Relaxed structures from a DFT study of CH2CCHC(CH2)O adsorbed on Sc/Si-terminated ScSi(010) (axes c < a < b)

They can include metastable forms and reference structures, such as a clean host or a free molecule. Learned potentials proposed many of the starting structures, and made any amorphous part.

A slab (C5H5OSc32Si32), relaxed in rev-vdW-DF2 with the first 32 atoms held:
75
Lattice="10.8048 0 0 -0.896 10.7675 0 0 0 25" pbc="T T F"
Sc 0.619 0.673 6
Sc 6.022 0.673 6
Sc 3.096 3.365 6
Sc 8.499 3.365 6
Sc 0.171 6.057 6
Sc 5.574 6.057 6
Sc 2.648 8.749 6
Sc 8.051 8.749 6
Si 3.321 0.673 6.562
Si 8.723 0.673 6.562
Si 0.395 3.365 6.562
Si 5.798 3.365 6.562
Si 2.873 6.057 6.562
Si 8.275 6.057 6.562
Si -0.053 8.749 6.562
Si 5.35 8.749 6.562
Si 4.559 2.019 8.182
Si 9.961 2.019 8.182
Si 1.634 4.711 8.182
Si 7.036 4.711 8.182
Si 4.111 7.403 8.182
Si 9.514 7.403 8.182
Si 1.186 10.095 8.182
Si 6.588 10.095 8.182
Sc 1.858 2.019 8.744
Sc 7.26 2.019 8.744
Sc 4.335 4.711 8.744
Sc 9.738 4.711 8.744
Sc 1.41 7.403 8.744
Sc 6.812 7.403 8.744
Sc 3.887 10.095 8.744
Sc 9.289 10.095 8.744
Sc 4.566 2.006 10.94
Sc 9.96 2.026 10.944
Sc 1.627 4.713 10.931
Sc 7.04 4.706 10.948
Sc 4.095 7.4 10.949
Sc 9.517 7.394 10.917
Sc 6.583 10.103 10.923
Sc 1.198 10.088 10.954
Si 1.858 2.008 11.499
Si 7.268 2.021 11.53
Si 4.337 4.71 11.497
Si 9.724 4.71 11.506
Si 1.406 7.417 11.531
Si 6.791 7.38 11.468
Si 3.888 10.077 11.539
Si 9.32 10.114 11.469
Si 8.047 8.759 12.89
Si 0.626 0.653 13.148
Si 6.015 0.675 13.146
Si 0.177 6.026 13.081
Si 5.586 6.048 13.142
Si 3.098 3.36 13.162
Si 8.496 3.4 13.188
Si 2.635 8.744 13.207
Sc 3.314 0.677 13.602
Sc 0.402 3.355 13.579
Sc 5.79 3.367 13.598
Sc 2.869 6.044 13.6
Sc 8.726 0.633 13.753
Sc 8.342 6.235 13.835
Sc 5.472 8.746 13.799
Sc -0.228 8.661 13.861
O 6.547 8.878 15.477
C 9.322 7.613 15.584
C 7.63 9.573 15.83
H 0.178 6.238 15.893
C 8.93 8.96 15.902
C 8.375 0.199 16.061
C -0.244 7.226 16.087
H 7.376 0.554 16.327
H 9.629 9.562 16.511
H 9.207 0.713 16.556
H 0.264 7.805 16.877

A slab (C5H5OSc32Si32), relaxed in rev-vdW-DF2 with the first 32 atoms held:
75
Lattice="10.8048 0 0 -0.896 10.7675 0 0 0 25" pbc="T T F"
Sc 0.619 0.673 6
Sc 6.022 0.673 6
Sc 3.096 3.365 6
Sc 8.499 3.365 6
Sc 0.171 6.057 6
Sc 5.574 6.057 6
Sc 2.648 8.749 6
Sc 8.051 8.749 6
Si 3.321 0.673 6.562
Si 8.723 0.673 6.562
Si 0.395 3.365 6.562
Si 5.798 3.365 6.562
Si 2.873 6.057 6.562
Si 8.275 6.057 6.562
Si -0.053 8.749 6.562
Si 5.35 8.749 6.562
Si 4.559 2.019 8.182
Si 9.961 2.019 8.182
Si 1.634 4.711 8.182
Si 7.036 4.711 8.182
Si 4.111 7.403 8.182
Si 9.514 7.403 8.182
Si 1.186 10.095 8.182
Si 6.588 10.095 8.182
Sc 1.858 2.019 8.744
Sc 7.26 2.019 8.744
Sc 4.335 4.711 8.744
Sc 9.738 4.711 8.744
Sc 1.41 7.403 8.744
Sc 6.812 7.403 8.744
Sc 3.887 10.095 8.744
Sc 9.289 10.095 8.744
Sc 4.581 2.014 10.924
Sc 1.636 4.72 10.911
Sc 4.102 7.417 10.946
Sc 9.514 7.394 10.939
Sc 1.181 10.08 10.941
Sc 6.575 10.1 10.938
Sc 9.964 2.024 10.954
Sc 7.058 4.707 10.951
Si 4.367 4.745 11.437
Si 1.845 1.999 11.481
Si 7.267 2.026 11.538
Si 9.746 4.696 11.527
Si 1.415 7.406 11.518
Si 6.803 7.398 11.499
Si 3.868 10.096 11.535
Si 9.287 10.097 11.494
Si 3.148 3.385 12.885
Si 0.609 0.662 13.14
Si 6.031 0.653 13.135
Si 5.554 6.044 13.148
Si 0.147 6.072 13.115
Si 8.531 3.365 13.21
Si 2.643 8.735 13.187
Si 8.044 8.749 13.162
Sc 8.729 0.661 13.596
Sc 8.257 6.069 13.596
Sc 5.351 8.733 13.6
Sc -0.064 8.752 13.589
Sc 2.801 5.905 13.742
Sc 3.31 0.772 13.814
Sc 5.704 3.324 13.805
Sc 0.627 3.422 13.77
C 2.048 4.208 15.398
O 4.723 2.879 15.482
C 2.341 2.801 15.717
C 3.633 2.201 15.859
H 2.085 6.294 15.946
C 2.477 5.269 16.13
C 3.772 0.816 16.151
H 1.546 2.262 16.253
H 4.762 0.458 16.437
H 2.925 0.322 16.638
H 3.144 5.194 16.997

A slab (C5H5OSc32Si32), relaxed in rev-vdW-DF2 with the first 32 atoms held:
75
Lattice="10.8048 0 0 -0.896 10.7675 0 0 0 25" pbc="T T F"
Sc 0.619 0.673 6
Sc 6.022 0.673 6
Sc 3.096 3.365 6
Sc 8.499 3.365 6
Sc 0.171 6.057 6
Sc 5.574 6.057 6
Sc 2.648 8.749 6
Sc 8.051 8.749 6
Si 3.321 0.673 6.562
Si 8.723 0.673 6.562
Si 0.395 3.365 6.562
Si 5.798 3.365 6.562
Si 2.873 6.057 6.562
Si 8.275 6.057 6.562
Si -0.053 8.749 6.562
Si 5.35 8.749 6.562
Si 4.559 2.019 8.182
Si 9.961 2.019 8.182
Si 1.634 4.711 8.182
Si 7.036 4.711 8.182
Si 4.111 7.403 8.182
Si 9.514 7.403 8.182
Si 1.186 10.095 8.182
Si 6.588 10.095 8.182
Sc 1.858 2.019 8.744
Sc 7.26 2.019 8.744
Sc 4.335 4.711 8.744
Sc 9.738 4.711 8.744
Sc 1.41 7.403 8.744
Sc 6.812 7.403 8.744
Sc 3.887 10.095 8.744
Sc 9.289 10.095 8.744
Sc 4.563 2.011 10.942
Sc 9.922 2.015 10.949
Sc 1.611 4.736 10.91
Sc 7.061 4.682 10.936
Sc 9.541 7.383 10.942
Sc 1.186 10.076 10.946
Sc 4.111 7.422 10.95
Sc 6.56 10.103 10.96
Si 1.813 1.994 11.439
Si 4.354 4.731 11.426
Si 6.835 7.397 11.444
Si 9.28 10.084 11.484
Si 7.236 2.023 11.572
Si 9.743 4.687 11.572
Si 1.423 7.397 11.557
Si 3.871 10.1 11.567
Si 3.028 3.421 12.832
Si 5.644 6.022 12.978
Si 0.616 0.658 13.114
Si 6.007 0.671 13.193
Si 8.455 3.353 13.237
Si 0.194 6.043 13.206
Si 8.029 8.726 13.156
Si 2.629 8.781 13.205
Sc 8.731 0.637 13.603
Sc 8.261 6.056 13.591
Sc -0.076 8.755 13.592
Sc 5.32 8.613 13.67
Sc 3.322 0.872 13.762
Sc 0.485 3.322 13.772
Sc 2.988 6.009 13.771
Sc 5.414 3.449 14.046
O 3.786 2.293 15.333
C 4.388 5.059 15.506
H 5.535 6.906 15.604
C 4.534 6.452 15.719
C 2.815 3.123 15.766
C 3.136 4.515 15.898
C 1.504 2.648 15.97
H 1.356 1.578 16.132
H 2.414 5.105 16.493
H 3.894 6.962 16.46
H 0.838 3.298 16.554

A slab (C5H5OSc32Si32), relaxed in rev-vdW-DF2 with the first 32 atoms held:
75
Lattice="10.8048 0 0 -0.896 10.7675 0 0 0 25" pbc="T T F"
Sc 0.619 0.673 6
Sc 6.022 0.673 6
Sc 3.096 3.365 6
Sc 8.499 3.365 6
Sc 0.171 6.057 6
Sc 5.574 6.057 6
Sc 2.648 8.749 6
Sc 8.051 8.749 6
Si 3.321 0.673 6.562
Si 8.723 0.673 6.562
Si 0.395 3.365 6.562
Si 5.798 3.365 6.562
Si 2.873 6.057 6.562
Si 8.275 6.057 6.562
Si -0.053 8.749 6.562
Si 5.35 8.749 6.562
Si 4.559 2.019 8.182
Si 9.961 2.019 8.182
Si 1.634 4.711 8.182
Si 7.036 4.711 8.182
Si 4.111 7.403 8.182
Si 9.514 7.403 8.182
Si 1.186 10.095 8.182
Si 6.588 10.095 8.182
Sc 1.858 2.019 8.744
Sc 7.26 2.019 8.744
Sc 4.335 4.711 8.744
Sc 9.738 4.711 8.744
Sc 1.41 7.403 8.744
Sc 6.812 7.403 8.744
Sc 3.887 10.095 8.744
Sc 9.289 10.095 8.744
Sc 4.561 2.013 10.938
Sc 9.933 2.019 10.939
Sc 1.621 4.726 10.916
Sc 7.057 4.708 10.948
Sc 4.114 7.427 10.938
Sc 9.542 7.386 10.946
Sc 6.575 10.115 10.94
Sc 1.193 10.075 10.95
Si 1.821 1.996 11.45
Si 7.249 2.034 11.542
Si 4.357 4.744 11.455
Si 1.432 7.395 11.547
Si 6.825 7.409 11.473
Si 3.876 10.102 11.545
Si 9.289 10.089 11.468
Si 9.746 4.697 11.559
Si 3.07 3.384 12.879
Si 0.605 0.654 13.077
Si 5.613 6.085 13.089
Si 8.066 8.75 13.15
Si 6.018 0.684 13.169
Si 8.473 3.364 13.212
Si 0.198 6.05 13.192
Si 2.664 8.742 13.197
Sc 8.738 0.659 13.585
Sc 8.275 6.071 13.6
Sc 5.374 8.742 13.582
Sc -0.047 8.771 13.607
Sc 2.95 5.929 13.75
Sc 3.316 0.799 13.797
Sc 0.496 3.317 13.799
Sc 5.582 3.392 13.797
C 4.208 4.178 15.399
O 1.464 2.922 15.505
C 3.857 2.771 15.667
C 2.544 2.2 15.813
H 4.073 6.262 15.892
C 2.414 0.808 16.045
C 3.617 5.255 16.006
H 4.639 2.2 16.193
H 1.426 0.416 16.288
H 3.262 0.304 16.526
H 2.846 5.179 16.784

A slab (C5H5OSc32Si32), relaxed in rev-vdW-DF2 with the first 32 atoms held:
75
Lattice="10.8048 0 0 -0.896 10.7675 0 0 0 25" pbc="T T F"
Sc 0.619 0.673 6
Sc 6.022 0.673 6
Sc 3.096 3.365 6
Sc 8.499 3.365 6
Sc 0.171 6.057 6
Sc 5.574 6.057 6
Sc 2.648 8.749 6
Sc 8.051 8.749 6
Si 3.321 0.673 6.562
Si 8.723 0.673 6.562
Si 0.395 3.365 6.562
Si 5.798 3.365 6.562
Si 2.873 6.057 6.562
Si 8.275 6.057 6.562
Si -0.053 8.749 6.562
Si 5.35 8.749 6.562
Si 4.559 2.019 8.182
Si 9.961 2.019 8.182
Si 1.634 4.711 8.182
Si 7.036 4.711 8.182
Si 4.111 7.403 8.182
Si 9.514 7.403 8.182
Si 1.186 10.095 8.182
Si 6.588 10.095 8.182
Sc 1.858 2.019 8.744
Sc 7.26 2.019 8.744
Sc 4.335 4.711 8.744
Sc 9.738 4.711 8.744
Sc 1.41 7.403 8.744
Sc 6.812 7.403 8.744
Sc 3.887 10.095 8.744
Sc 9.289 10.095 8.744
Sc 4.56 2.01 10.939
Sc 9.952 2.033 10.946
Sc 1.62 4.715 10.938
Sc 7.032 4.695 10.941
Sc 9.535 7.397 10.924
Sc 6.59 10.103 10.911
Sc 4.114 7.407 10.954
Sc 1.207 10.09 10.95
Si 9.321 10.128 11.437
Si 1.848 2.014 11.499
Si 7.266 2.021 11.519
Si 4.333 4.713 11.494
Si 9.718 4.712 11.535
Si 1.417 7.41 11.537
Si 6.8 7.382 11.481
Si 3.895 10.079 11.527
Si 8.102 8.769 12.886
Si 0.599 0.66 13.148
Si 5.997 0.687 13.115
Si 0.181 6.037 13.135
Si 5.564 6.044 13.14
Si 3.089 3.365 13.162
Si 8.493 3.35 13.187
Si 2.68 8.748 13.209
Sc 3.303 0.684 13.596
Sc 0.396 3.349 13.6
Sc 5.786 3.368 13.589
Sc 2.878 6.044 13.596
Sc 8.651 0.52 13.744
Sc 8.264 6.155 13.814
Sc -0.145 8.708 13.803
Sc 5.579 8.803 13.768
C 6.997 9.584 15.398
O 9.682 8.266 15.482
C 7.3 8.178 15.718
H 7.909 0.902 15.945
C 8.595 7.583 15.858
C 8.74 6.198 16.148
C 7.417 10.648 16.13
H 6.508 7.636 16.256
H 9.732 5.843 16.428
H 7.896 5.698 16.635
H 8.082 10.581 16.999
